Relaxed structures: I4/mmm In(101) on Pm-3m Ti3AlN(100)

9 cells of In(101) on 5 of Ti3AlN(100), with [10-1] along [011]; the film is strained by +0.8% and −2.4% in the plane and +1.5% along its normal. The learned potential PET-MAD placed the film on the substrate, for up to three pairs of terminations. DFT then relaxed up to 6 Å on each side of the interface, with the rest of the substrate held and the rest of the film rigid, and the same atoms of each slab alone.

The interface (Al15In45N15Ti45), relaxed in r2SCAN+rVV10:
120
Lattice="4.1096 4.1096 0 -12.3289 8.2193 0 0 0 38.4" pbc="T T F"
N -2.056 2.054 7.46
N 2.054 2.054 7.46
N -6.165 6.164 7.46
N -2.056 6.164 7.46
N -6.165 10.274 7.46
Ti -0.003 2.057 7.793
Ti -2.058 4.109 7.796
Ti 2.051 4.109 7.796
Ti -8.223 6.167 7.793
Ti -4.113 6.167 7.793
Ti -0.003 6.166 7.793
Ti -10.278 8.219 7.796
Ti -6.168 8.219 7.796
Ti -2.058 8.219 7.796
Ti -8.223 10.276 7.793
Al -0.001 0.002 9.652
Ti -2.057 2.058 9.66
Ti 2.052 2.057 9.66
Al -4.111 4.112 9.652
Al -0.001 4.112 9.652
Ti -6.167 6.167 9.66
Ti -2.057 6.167 9.66
Al -8.221 8.221 9.652
Al -4.111 8.221 9.652
Ti -6.167 10.277 9.66
N -2.058 2.055 11.711
Ti -0.005 2.052 11.709
N 2.051 2.055 11.711
Ti -6.165 4.111 11.709
Ti -2.056 4.111 11.709
Ti 2.054 4.111 11.709
Ti -8.224 6.162 11.709
N -6.168 6.165 11.711
Ti -4.115 6.162 11.709
N -2.059 6.165 11.711
Ti -0.005 6.162 11.709
Ti -10.275 8.22 11.709
Ti -6.165 8.22 11.709
Ti -8.224 10.272 11.709
N -6.168 10.275 11.711
Ti -2.041 2.038 13.771
Ti 2.05 2.055 13.774
Al -4.106 4.109 13.765
Al 0.004 4.102 13.776
Al 4.106 4.109 13.781
Ti -6.184 6.171 13.757
Ti -2.036 6.151 13.758
Al -8.229 8.224 13.774
Al -4.118 8.216 13.764
Ti -6.184 10.287 13.769
N -2.048 2.049 15.849
Ti -2.036 4.104 15.813
Ti 2.034 4.102 15.848
Ti -8.237 6.148 15.804
N -6.175 6.163 15.819
Ti -4.112 6.159 15.783
N -2.049 6.16 15.82
Ti 0.013 6.179 15.81
Ti -10.259 8.223 15.843
Ti -6.182 8.22 15.806
Ti -2.06 8.216 15.779
Ti -8.225 10.287 15.845
N -6.177 10.277 15.845
Ti -0.001 2.035 15.853
N 2.052 2.052 15.857
Al -4.117 4.144 17.787
Al -0.021 4.114 17.814
Al -8.2 8.209 17.807
Al -4.109 8.179 17.783
Al -8.221 12.322 17.828
Ti -2.081 2.076 17.928
Ti -6.152 6.136 17.874
Ti -2.079 6.188 17.874
Ti -6.132 10.241 17.92
Ti -10.279 10.264 17.942
In -6.148 4.114 20.065
In -0.006 6.051 20.137
In -8.208 6.272 20.141
In -0.17 2.315 20.175
In 2.223 4.031 20.158
In -2.534 4.46 20.19
In -5.658 7.848 20.198
In -10.432 8.28 20.155
In -8.045 10.003 20.156
In -3.053 4.987 23.05
In -2.081 8.184 23.029
In -0.703 2.752 23.08
In 2.515 3.623 23.099
In 0.207 5.875 23.093
In -8.462 6.372 23.103
In -5.231 7.267 23.066
In -10.79 8.639 23.085
In -7.555 9.512 23.061
In -2.047 1.509 25.831
In 1.149 2.422 25.831
In -4.331 3.792 25.831
In -1.134 4.706 25.831
In -6.614 6.075 25.831
In -3.417 6.989 25.831
In -8.897 8.359 25.831
In -5.7 9.272 25.831
In -7.984 11.555 25.831
In -0.19 1.074 28.493
In -2.473 3.357 28.493
In 0.723 4.27 28.493
In -4.756 5.64 28.493
In -1.56 6.553 28.493
In -10.236 7.01 28.493
In -7.04 7.923 28.493
In -3.843 8.837 28.493
In -9.323 10.206 28.493
In -0.607 2.945 31.211
In 2.59 3.858 31.211
In -6.086 4.315 31.211
In -2.89 5.228 31.211
In 0.307 6.142 31.211
In -8.369 6.598 31.211
In -5.173 7.511 31.211
In -10.652 8.881 31.211
In -7.456 9.795 31.211

The strained slab of I4/mmm In(101) alone (In45), relaxed in r2SCAN+rVV10:
45
Lattice="4.1096 4.1096 0 -12.3289 8.2193 0 0 0 24" pbc="T T F"
In -0.254 0.897 6.545
In -2.544 3.173 6.548
In 0.653 4.094 6.549
In -4.831 5.455 6.549
In -1.637 6.368 6.546
In -7.107 7.75 6.547
In -3.914 8.657 6.547
In -9.389 10.036 6.548
In -6.189 10.946 6.547
In -0.672 2.783 9.314
In 2.521 3.699 9.314
In -6.144 4.163 9.314
In -2.95 5.074 9.316
In 0.241 5.985 9.316
In -8.422 6.448 9.315
In -5.228 7.365 9.315
In -10.716 8.721 9.314
In -7.517 9.643 9.314
In -1.985 1.497 12.001
In 1.211 2.41 12.001
In -4.268 3.78 12.001
In -1.072 4.694 12.001
In -6.551 6.064 12.001
In -3.355 6.977 12.001
In -8.835 8.347 12.001
In -5.638 9.26 12.001
In -7.921 11.543 12.001
In -0.128 1.062 14.662
In -2.411 3.345 14.662
In 0.785 4.258 14.662
In -4.694 5.628 14.662
In -1.498 6.541 14.662
In -10.174 6.998 14.662
In -6.977 7.911 14.662
In -3.781 8.825 14.662
In -9.261 10.194 14.662
In -0.544 2.933 17.38
In 2.652 3.846 17.38
In -6.024 4.303 17.38
In -2.827 5.216 17.38
In 0.369 6.13 17.38
In -8.307 6.586 17.38
In -5.111 7.499 17.38
In -10.59 8.869 17.38
In -7.394 9.783 17.38

The interface (Al15In45N15Ti45), relaxed in r2SCAN+rVV10:
120
Lattice="4.1096 4.1096 0 -12.3289 8.2193 0 0 0 38.4" pbc="T T F"
Al 0.002 0.002 7.517
Ti -2.058 2.057 7.452
Ti 2.052 2.057 7.452
Al -4.108 4.112 7.517
Al 0.001 4.112 7.517
Ti -6.167 6.167 7.452
Ti -2.058 6.167 7.452
Al -8.218 8.222 7.517
Al -4.108 8.222 7.517
Ti -6.167 10.276 7.452
N -2.054 2.055 9.46
Ti -0.001 2.054 9.47
N 2.056 2.055 9.46
Ti -6.164 4.11 9.473
Ti -2.054 4.11 9.473
Ti 2.056 4.11 9.473
Ti -8.22 6.164 9.47
N -6.163 6.164 9.46
Ti -4.111 6.164 9.47
N -2.054 6.164 9.46
Ti -0.001 6.164 9.47
Ti -10.273 8.219 9.473
Ti -6.164 8.219 9.473
Ti -8.22 10.274 9.47
N -6.163 10.274 9.46
Al 0.002 0.001 11.53
Ti -2.053 2.056 11.511
Ti 2.057 2.056 11.511
Al -4.108 4.111 11.53
Al 0.002 4.111 11.53
Ti -6.163 6.166 11.511
Ti -2.053 6.166 11.511
Al -8.217 8.22 11.53
Al -4.107 8.22 11.53
Ti -6.163 10.275 11.511
N -2.053 2.057 13.537
N 2.056 2.059 13.543
N -6.163 6.168 13.54
N -2.055 6.169 13.54
N -6.165 10.28 13.538
Ti 0.001 2.072 13.615
Ti -6.154 4.114 13.607
Ti -2.07 4.114 13.606
Ti 2.066 4.113 13.612
Ti -8.217 6.164 13.604
Ti -4.108 6.18 13.606
Ti -0.001 6.157 13.605
Ti -10.276 8.224 13.612
Ti -6.163 8.223 13.603
Ti -8.218 10.271 13.612
Ti -2.078 2.076 15.61
Ti 2.062 2.061 15.621
Ti -6.163 6.175 15.616
Ti -2.054 6.173 15.616
Ti -6.146 10.261 15.61
Al 0 0.008 15.664
Al -4.112 4.117 15.67
Al 0.001 4.113 15.67
Al -8.222 8.228 15.669
Al -4.107 8.227 15.671
N -2.048 2.052 17.664
N 2.051 2.064 17.724
N -6.166 6.179 17.66
N -2.056 6.174 17.66
N -6.178 10.3 17.662
Ti 0.009 2.072 17.773
Ti -6.163 4.122 17.832
Ti -2.064 4.11 17.817
Ti 2.071 4.104 17.787
Ti -8.226 6.183 17.824
Ti -4.111 6.183 17.826
Ti 0.004 6.155 17.827
Ti -10.294 8.246 17.785
Ti -6.167 8.239 17.826
Ti -8.237 10.281 17.789
In -0.016 0.011 19.93
In 0.059 4.049 19.91
In -4.118 4.128 19.925
In -4.112 8.228 19.932
In -8.28 8.289 19.908
In -2.007 6.121 20.364
In -6.226 6.225 20.404
In -6.173 10.29 20.416
In -2.062 2.058 20.465
In -10.271 10.241 21.217
In -3.331 3.387 22.968
In 0.069 3.974 23.006
In -8.035 8.137 22.977
In -4.539 8.73 22.951
In -0.915 0.809 23.065
In -5.55 5.686 23.201
In -2.253 6.452 23.234
In -6.849 11.098 23.213
In -1.253 2.905 25.77
In 1.943 3.819 25.77
In -3.537 5.189 25.77
In -0.34 6.102 25.77
In -9.016 6.558 25.77
In -5.82 7.472 25.77
In -2.623 8.385 25.77
In -11.299 8.841 25.77
In -8.103 9.755 25.77
In 0.604 2.47 28.432
In -4.876 3.84 28.432
In -1.679 4.753 28.432
In 1.517 5.666 28.432
In -7.159 6.123 28.432
In -3.962 7.036 28.432
In -9.442 8.406 28.432
In -6.246 9.319 28.432
In -8.529 11.603 28.432
In -0.726 1.145 31.149
In -3.009 3.428 31.149
In 0.187 4.341 31.149
In -5.292 5.711 31.149
In -2.096 6.624 31.149
In -7.575 7.994 31.149
In -4.379 8.908 31.149
In -9.858 10.277 31.149
In -6.662 11.191 31.149
